Relaxed surfaces of TiIrGe (Pnma)

Miller indices refer to the conventional cell with roughly a = 6.3 Å, b = 4.0 Å, c = 7.3 Å. A slab's termination, or an adsorbate's site, needn't be the most stable one. Unless it was free, the lattice is the bulk crystal's, which may come from another functional.

A (100) slab (8 Ge, 8 Ir and 8 Ti atoms), relaxed in r2SCAN:
24
Lattice="3.9426 0 0 0 7.363 0 0 0 26.9461" pbc="T T F"
Ti 0.986 2.313 7.822
Ge 2.957 0.769 7.929
Ge 0.986 4.666 8.759
Ir 0.986 7.083 8.786
Ir 2.957 3.155 9.306
Ti 2.957 5.958 10.129
Ti 0.986 1.316 10.58
Ir 0.986 4.113 11.344
Ge 2.957 2.767 11.786
Ge 0.986 6.403 12.034
Ir 2.957 0.414 12.45
Ti 2.957 5.015 13.303
Ti 0.986 2.348 13.643
Ir 0.986 6.949 14.496
Ge 2.957 0.96 14.913
Ge 0.986 4.596 15.16
Ir 2.957 3.25 15.602
Ti 2.957 6.047 16.366
Ti 0.986 1.405 16.817
Ir 0.986 4.208 17.64
Ir 2.957 0.28 18.16
Ge 2.957 2.697 18.187
Ge 0.986 6.594 19.017
Ti 2.957 5.05 19.124

A (210) slab (20 Ge, 20 Ir and 20 Ti atoms), relaxed in r2SCAN:
60
Lattice="7.363 0 0 0 10.0896 0 0 0 25.8641" pbc="T T F"
Ge 4.465 0.273 7.214
Ge 6.58 5.317 7.214
Ti 5.938 2.715 7.841
Ti 5.106 7.759 7.841
Ir 4.293 4.858 8.044
Ir 6.751 9.903 8.044
Ge 0.956 1.711 8.347
Ir 3.341 2.161 8.283
Ge 2.725 6.756 8.347
Ir 0.341 7.206 8.283
Ti 1.5 4.358 8.537
Ti 2.181 9.403 8.537
Ti 5.15 0.555 9.877
Ti 5.895 5.6 9.877
Ge 4.471 3.293 10.056
Ge 6.574 8.338 10.056
Ir 6.895 2.868 10.23
Ir 4.15 7.913 10.23
Ir 0.566 0.262 10.563
Ir 3.116 5.307 10.563
Ti 2.186 2.35 10.932
Ti 1.495 7.395 10.932
Ge 0.82 4.744 11.129
Ge 2.861 9.788 11.129
Ge 6.451 1.374 12.238
Ge 4.593 6.419 12.238
Ti 5.034 3.787 12.53
Ti 6.011 8.832 12.53
Ir 4.116 0.958 12.784
Ir 6.929 6.003 12.784
Ir 0.434 3.24 13.08
Ir 3.247 8.285 13.08
Ti 1.352 0.411 13.334
Ti 2.329 5.456 13.334
Ge 2.77 2.825 13.626
Ge 0.912 7.87 13.626
Ge 6.543 4.5 14.735
Ge 4.502 9.545 14.735
Ti 5.868 1.849 14.932
Ti 5.177 6.894 14.932
Ir 4.247 3.937 15.301
Ir 6.797 8.982 15.301
Ir 3.213 1.33 15.634
Ir 0.468 6.375 15.634
Ge 0.789 0.906 15.808
Ge 2.892 5.951 15.808
Ti 1.468 3.644 15.987
Ti 2.213 8.688 15.987
Ti 5.863 4.885 17.327
Ti 5.182 9.93 17.327
Ge 4.638 2.488 17.517
Ge 6.407 7.533 17.517
Ir 7.022 2.038 17.581
Ir 4.022 7.083 17.581
Ir 3.07 4.385 17.82
Ir 0.612 9.43 17.82
Ti 2.257 1.484 18.023
Ti 1.425 6.529 18.023
Ge 0.783 3.926 18.65
Ge 2.898 8.971 18.65

A (112) slab (20 Ge, 20 Ir and 20 Ti atoms), relaxed in r2SCAN:
60
Lattice="7.4275 0 0 -3.2421 9.9434 0 0 0 25.9874" pbc="T T F"
Ge -0.401 7.302 7.319
Ge 2.582 4.767 7.39
Ir 0.979 9.341 7.611
Ge 3.714 1.713 7.708
Ti 6.61 1.775 8.031
Ti 4.458 6.569 7.959
Ir 1.503 2.705 8.129
Ir 4.843 3.844 8.255
Ge 3.392 9.007 8.256
Ti -1.445 9.744 8.422
Ti -0.168 4.88 8.486
Ir 1.88 6.881 8.488
Ir -0.842 7.398 9.852
Ti 1.189 9.514 9.994
Ge 5.12 5.454 10.112
Ge 0.386 2.788 10.247
Ti 2.503 4.587 10.161
Ir 6.871 0.509 10.388
Ir 2.724 1.632 10.404
Ti 5.008 2.707 10.576
Ti 3.811 7.695 10.751
Ge 1.311 6.873 10.92
Ge -1.487 9.415 11.074
Ir -0.145 4.91 11.276
Ir 4.391 5.04 12.338
Ge 5.521 0.577 12.443
Ge 2.943 3.042 12.396
Ti -0.865 7.258 12.659
Ti 0.206 2.259 12.828
Ir 1.793 8.189 12.96
Ir -2.942 9.452 13.028
Ti 1.887 5.438 13.159
Ti 2.958 0.439 13.329
Ge 3.999 7.121 13.544
Ir 5.129 2.658 13.649
Ge -0.85 4.656 13.591
Ir 2.238 2.788 14.711
Ge 0.338 8.226 14.913
Ge 0.781 0.825 15.068
Ti 5.709 0.002 15.236
Ti 4.513 4.991 15.412
Ir -0.632 6.066 15.583
Ir 2.649 7.189 15.599
Ge 1.707 4.91 15.74
Ti -0.41 3.111 15.826
Ge 4.401 2.243 15.875
Ti -2.339 8.127 15.994
Ir 2.935 0.3 16.135
Ir 0.213 0.817 17.5
Ti 2.26 2.818 17.501
Ti 0.295 7.897 17.565
Ir 4.677 3.854 17.733
Ge 2.886 8.634 17.732
Ir 0.59 4.992 17.858
Ti 5.062 1.129 18.029
Ti 2.91 5.923 17.956
Ge -1.621 5.985 18.28
Ir -2.129 8.3 18.376
Ge -0.489 2.931 18.597
Ge 2.494 0.396 18.669

A (101) slab (12 Ge, 12 Ir and 12 Ti atoms), relaxed in r2SCAN:
36
Lattice="3.9426 0 0 0 9.687 0 0 0 27.725" pbc="T T F"
Ge 0.986 0.343 7.195
Ti 2.957 2.312 7.765
Ti 0.986 7.279 7.948
Ge 0.986 4.071 7.973
Ir 2.957 5.379 8.225
Ir 2.957 9.455 8.625
Ir 0.986 1.74 9.371
Ge 2.957 7.291 9.777
Ir 0.986 5.838 10.152
Ti 2.957 3.827 10.362
Ti 0.986 8.857 10.698
Ge 2.957 1.129 10.767
Ge 0.986 4.491 12.15
Ti 2.957 6.454 12.28
Ti 0.986 1.819 12.471
Ir 2.957 9.433 12.818
Ge 0.986 8.039 13.294
Ir 2.957 3.875 13.439
Ir 0.986 5.812 14.286
Ge 2.957 1.648 14.431
Ir 0.986 0.254 14.907
Ti 2.957 7.868 15.254
Ti 0.986 3.233 15.445
Ge 2.957 5.196 15.575
Ti 2.957 0.83 17.027
Ge 0.986 8.558 16.958
Ti 0.986 5.86 17.363
Ir 2.957 3.849 17.573
Ge 0.986 2.396 17.948
Ir 2.957 7.947 18.354
Ir 0.986 0.232 19.1
Ir 0.986 4.308 19.5
Ti 2.957 2.408 19.777
Ge 2.957 5.616 19.752
Ti 0.986 7.375 19.96
Ge 2.957 9.344 20.53

A (201) slab (16 Ge, 16 Ir and 16 Ti atoms), relaxed in r2SCAN:
48
Lattice="3.9426 0 0 0 16.015 0 0 0 25.5124" pbc="T T F"
Ge 0.986 14.97 7.119
Ir 2.957 0.191 7.65
Ge 2.957 11.313 7.776
Ge 0.986 5.145 7.889
Ti 0.986 2.32 8.019
Ti 0.986 9.705 8.142
Ir 0.986 12.645 8.233
Ir 2.957 3.933 8.975
Ti 2.957 14.098 9.046
Ti 2.957 6.677 9.11
Ir 2.957 9.329 9.64
Ir 0.986 0.221 9.728
Ge 2.957 1.574 9.693
Ir 0.986 5.534 10.405
Ti 0.986 11.519 10.364
Ge 0.986 8.042 10.508
Ge 0.986 14.17 11.013
Ti 0.986 2.684 11.104
Ge 2.957 4.582 11.542
Ge 2.957 10.579 11.928
Ti 2.957 15.919 11.915
Ir 2.957 13.068 11.994
Ti 2.957 7.077 12.13
Ir 0.986 9.249 12.74
Ir 2.957 2.469 12.773
Ti 0.986 4.642 13.383
Ir 0.986 14.665 13.518
Ge 0.986 1.14 13.585
Ti 0.986 11.815 13.598
Ge 0.986 7.137 13.97
Ti 2.957 9.034 14.408
Ge 2.957 13.563 14.499
Ge 2.957 3.677 15.005
Ti 2.957 0.2 15.149
Ir 2.957 6.185 15.107
Ge 0.986 10.145 15.819
Ir 2.957 11.498 15.784
Ir 0.986 2.39 15.873
Ti 0.986 5.042 16.403
Ir 0.986 7.786 16.537
Ti 0.986 13.636 16.467
Ir 2.957 15.089 17.279
Ti 2.957 2.014 17.37
Ti 2.957 9.399 17.493
Ge 2.957 6.574 17.624
Ge 0.986 0.406 17.737
Ir 0.986 11.528 17.862
Ge 2.957 12.763 18.393
